Relaxed structures from a DFT study of a single Rh adatom at a B step (with a triangular microfacet), with Ru in every second site of its edge, of Rh(111)

They can include metastable forms and reference structures, such as a clean host or a free molecule. Learned potentials proposed many of the starting structures, and made any amorphous part.

A clean slab (Rh94Ru2, net moment 6.2 μB), relaxed in r2SCAN+rVV10 with the first 48 atoms held:
96
Lattice="10.7147 0 0 0 12.564 0 0 0 24.8" pbc="T T F"
Rh 0 4.569 2
Rh 2.678 4.569 2
Rh 5.357 4.569 2
Rh 8.036 4.569 2
Rh 1.339 6.853 2.404
Rh 4.018 6.853 2.404
Rh 6.696 6.853 2.404
Rh 9.375 6.853 2.404
Rh 0 9.137 2.808
Rh 2.678 9.137 2.808
Rh 5.357 9.137 2.808
Rh 8.036 9.137 2.808
Rh 1.339 11.422 3.212
Rh 4.018 11.422 3.212
Rh 6.696 11.422 3.212
Rh 9.375 11.422 3.212
Rh 0 1.142 3.615
Rh 2.678 1.142 3.615
Rh 5.357 1.142 3.615
Rh 8.036 1.142 3.615
Rh 1.339 3.427 4.019
Rh 4.018 3.427 4.019
Rh 6.696 3.427 4.019
Rh 9.375 3.427 4.019
Rh 0 5.711 4.423
Rh 2.678 5.711 4.423
Rh 5.357 5.711 4.423
Rh 8.036 5.711 4.423
Rh 1.339 7.995 4.827
Rh 4.018 7.995 4.827
Rh 6.696 7.995 4.827
Rh 9.375 7.995 4.827
Rh 0 10.28 5.231
Rh 2.678 10.28 5.231
Rh 5.357 10.28 5.231
Rh 8.036 10.28 5.231
Rh 1.339 0 5.634
Rh 4.018 0 5.634
Rh 6.696 0 5.634
Rh 9.375 0 5.634
Rh 0 2.284 6.038
Rh 2.678 2.284 6.038
Rh 5.357 2.284 6.038
Rh 8.036 2.284 6.038
Rh 1.339 4.569 6.442
Rh 4.018 4.569 6.442
Rh 6.696 4.569 6.442
Rh 9.375 4.569 6.442
Rh 0.001 6.846 6.818
Rh 2.676 6.846 6.818
Rh 5.359 6.846 6.818
Rh 8.035 6.846 6.818
Rh 1.34 9.128 7.229
Rh 4.018 9.121 7.246
Rh 6.696 9.128 7.229
Rh 9.375 9.118 7.245
Rh -0.001 11.411 7.622
Rh 2.678 11.412 7.621
Rh 5.357 11.412 7.621
Rh 8.036 11.411 7.622
Rh 1.338 1.125 8.042
Rh 4.018 1.124 8.041
Rh 6.697 1.125 8.042
Rh 9.375 1.125 8.045
Rh 0 3.404 8.424
Rh 2.676 3.402 8.422
Rh 5.359 3.402 8.422
Rh 8.035 3.404 8.424
Rh 1.339 5.714 8.826
Rh 4.018 5.711 8.833
Rh 6.696 5.714 8.826
Rh 9.375 5.714 8.834
Rh 2.681 8.027 9.315
Rh 5.354 8.027 9.315
Rh 8.04 8.027 9.316
Rh 10.709 8.027 9.316
Rh 1.34 10.289 9.626
Rh 4.018 10.303 9.631
Rh 6.695 10.289 9.626
Rh 9.375 10.301 9.63
Rh 0 12.558 10.028
Rh 2.677 12.562 10.027
Rh 5.359 12.562 10.027
Rh 8.035 12.558 10.028
Rh 1.341 2.264 10.419
Rh 4.018 2.293 10.418
Rh 6.694 2.264 10.419
Rh 9.375 2.292 10.419
Rh 0 4.548 10.815
Rh 2.679 4.548 10.813
Rh 5.357 4.548 10.813
Rh 8.035 4.548 10.815
Ru 4.018 6.753 11.127
Ru 9.375 6.757 11.134
Rh 1.34 6.765 11.168
Rh 6.695 6.765 11.168

A clean slab (Rh94Ru2), relaxed in PBEsol with the first 48 atoms held:
96
Lattice="10.692 0 0 0 12.5375 0 0 0 24.7477" pbc="T T F"
Rh 0 4.559 1.996
Rh 2.673 4.559 1.996
Rh 5.346 4.559 1.996
Rh 8.019 4.559 1.996
Rh 1.336 6.839 2.399
Rh 4.009 6.839 2.399
Rh 6.682 6.839 2.399
Rh 9.355 6.839 2.399
Rh 0 9.118 2.802
Rh 2.673 9.118 2.802
Rh 5.346 9.118 2.802
Rh 8.019 9.118 2.802
Rh 1.336 11.398 3.205
Rh 4.009 11.398 3.205
Rh 6.682 11.398 3.205
Rh 9.355 11.398 3.205
Rh 0 1.14 3.608
Rh 2.673 1.14 3.608
Rh 5.346 1.14 3.608
Rh 8.019 1.14 3.608
Rh 1.336 3.419 4.011
Rh 4.009 3.419 4.011
Rh 6.682 3.419 4.011
Rh 9.355 3.419 4.011
Rh 0 5.699 4.414
Rh 2.673 5.699 4.414
Rh 5.346 5.699 4.414
Rh 8.019 5.699 4.414
Rh 1.336 7.978 4.817
Rh 4.009 7.978 4.817
Rh 6.682 7.978 4.817
Rh 9.355 7.978 4.817
Rh 0 10.258 5.22
Rh 2.673 10.258 5.22
Rh 5.346 10.258 5.22
Rh 8.019 10.258 5.22
Rh 1.336 0 5.622
Rh 4.009 0 5.622
Rh 6.682 0 5.622
Rh 9.355 0 5.622
Rh 0 2.28 6.026
Rh 2.673 2.28 6.026
Rh 5.346 2.28 6.026
Rh 8.019 2.28 6.026
Rh 1.336 4.559 6.429
Rh 4.009 4.559 6.429
Rh 6.682 4.559 6.429
Rh 9.355 4.559 6.429
Rh 0 6.832 6.8
Rh 2.672 6.832 6.8
Rh 5.346 6.832 6.8
Rh 8.018 6.832 6.8
Rh 1.336 9.106 7.216
Rh 4.009 9.1 7.225
Rh 6.682 9.106 7.216
Rh 9.355 9.1 7.225
Rh 0 11.389 7.602
Rh 2.672 11.389 7.602
Rh 5.346 11.389 7.602
Rh 8.018 11.389 7.602
Rh 1.336 1.128 8.027
Rh 4.009 1.123 8.025
Rh 6.682 1.128 8.027
Rh 9.355 1.123 8.025
Rh 0.001 3.396 8.406
Rh 2.671 3.396 8.406
Rh 5.347 3.396 8.406
Rh 8.017 3.396 8.406
Rh 1.336 5.702 8.806
Rh 4.009 5.7 8.808
Rh 6.682 5.702 8.806
Rh 9.355 5.7 8.808
Rh 2.679 8.005 9.301
Rh 5.339 8.005 9.301
Rh 8.025 8.005 9.301
Rh 10.685 8.005 9.301
Rh 1.336 10.266 9.597
Rh 4.009 10.286 9.603
Rh 6.682 10.266 9.597
Rh 9.355 10.286 9.603
Rh 0.001 12.534 10
Rh 2.672 12.534 10
Rh 5.347 12.534 10
Rh 8.018 12.534 10
Rh 1.336 2.269 10.395
Rh 4.009 2.285 10.391
Rh 6.682 2.269 10.395
Rh 9.355 2.285 10.391
Rh 2.679 4.549 10.782
Rh 5.339 4.549 10.782
Rh 8.025 4.549 10.782
Rh 10.685 4.549 10.782
Ru 4.009 6.726 11.087
Ru 9.355 6.726 11.087
Rh 1.336 6.753 11.148
Rh 6.682 6.753 11.148

A clean slab (Rh94Ru2), relaxed in RPBE with the first 48 atoms held:
96
Lattice="10.9002 0 0 0 12.7817 0 0 0 25.2295" pbc="T T F"
Rh 0 4.648 2.035
Rh 2.725 4.648 2.035
Rh 5.45 4.648 2.035
Rh 8.175 4.648 2.035
Rh 1.362 6.972 2.445
Rh 4.087 6.972 2.445
Rh 6.812 6.972 2.445
Rh 9.537 6.972 2.445
Rh 0 9.296 2.856
Rh 2.725 9.296 2.856
Rh 5.45 9.296 2.856
Rh 8.175 9.296 2.856
Rh 1.362 11.62 3.267
Rh 4.087 11.62 3.267
Rh 6.812 11.62 3.267
Rh 9.537 11.62 3.267
Rh 0 1.162 3.678
Rh 2.725 1.162 3.678
Rh 5.45 1.162 3.678
Rh 8.175 1.162 3.678
Rh 1.362 3.486 4.089
Rh 4.087 3.486 4.089
Rh 6.812 3.486 4.089
Rh 9.537 3.486 4.089
Rh 0 5.81 4.5
Rh 2.725 5.81 4.5
Rh 5.45 5.81 4.5
Rh 8.175 5.81 4.5
Rh 1.362 8.134 4.91
Rh 4.087 8.134 4.91
Rh 6.812 8.134 4.91
Rh 9.537 8.134 4.91
Rh 0 10.458 5.321
Rh 2.725 10.458 5.321
Rh 5.45 10.458 5.321
Rh 8.175 10.458 5.321
Rh 1.362 0 5.732
Rh 4.087 0 5.732
Rh 6.812 0 5.732
Rh 9.537 0 5.732
Rh 0 2.324 6.143
Rh 2.725 2.324 6.143
Rh 5.45 2.324 6.143
Rh 8.175 2.324 6.143
Rh 1.362 4.648 6.554
Rh 4.087 4.648 6.554
Rh 6.812 4.648 6.554
Rh 9.537 4.648 6.554
Rh 0.001 6.963 6.928
Rh 2.724 6.963 6.928
Rh 5.451 6.963 6.928
Rh 8.174 6.963 6.928
Rh 1.362 9.281 7.354
Rh 4.087 9.274 7.364
Rh 6.812 9.281 7.354
Rh 9.537 9.274 7.364
Rh 0 11.61 7.744
Rh 2.724 11.61 7.744
Rh 5.45 11.61 7.744
Rh 8.174 11.61 7.744
Rh 1.362 1.149 8.181
Rh 4.087 1.143 8.179
Rh 6.812 1.149 8.181
Rh 9.537 1.143 8.179
Rh 0.001 3.461 8.566
Rh 2.723 3.461 8.566
Rh 5.451 3.461 8.566
Rh 8.173 3.461 8.566
Rh 1.362 5.815 8.975
Rh 4.087 5.812 8.975
Rh 6.812 5.815 8.975
Rh 9.537 5.812 8.975
Rh 2.733 8.161 9.487
Rh 5.441 8.161 9.487
Rh 8.183 8.161 9.487
Rh 10.891 8.161 9.487
Rh 1.362 10.464 9.779
Rh 4.087 10.488 9.786
Rh 6.812 10.464 9.779
Rh 9.537 10.488 9.786
Rh 0.001 12.777 10.193
Rh 2.724 12.777 10.193
Rh 5.451 12.777 10.193
Rh 8.174 12.777 10.193
Rh 1.362 2.313 10.595
Rh 4.087 2.332 10.592
Rh 6.812 2.313 10.595
Rh 9.537 2.332 10.592
Rh 2.732 4.639 10.991
Rh 5.442 4.639 10.991
Rh 8.182 4.639 10.991
Rh 10.892 4.639 10.991
Ru 4.087 6.852 11.293
Ru 9.537 6.852 11.293
Rh 1.362 6.884 11.37
Rh 6.812 6.884 11.37
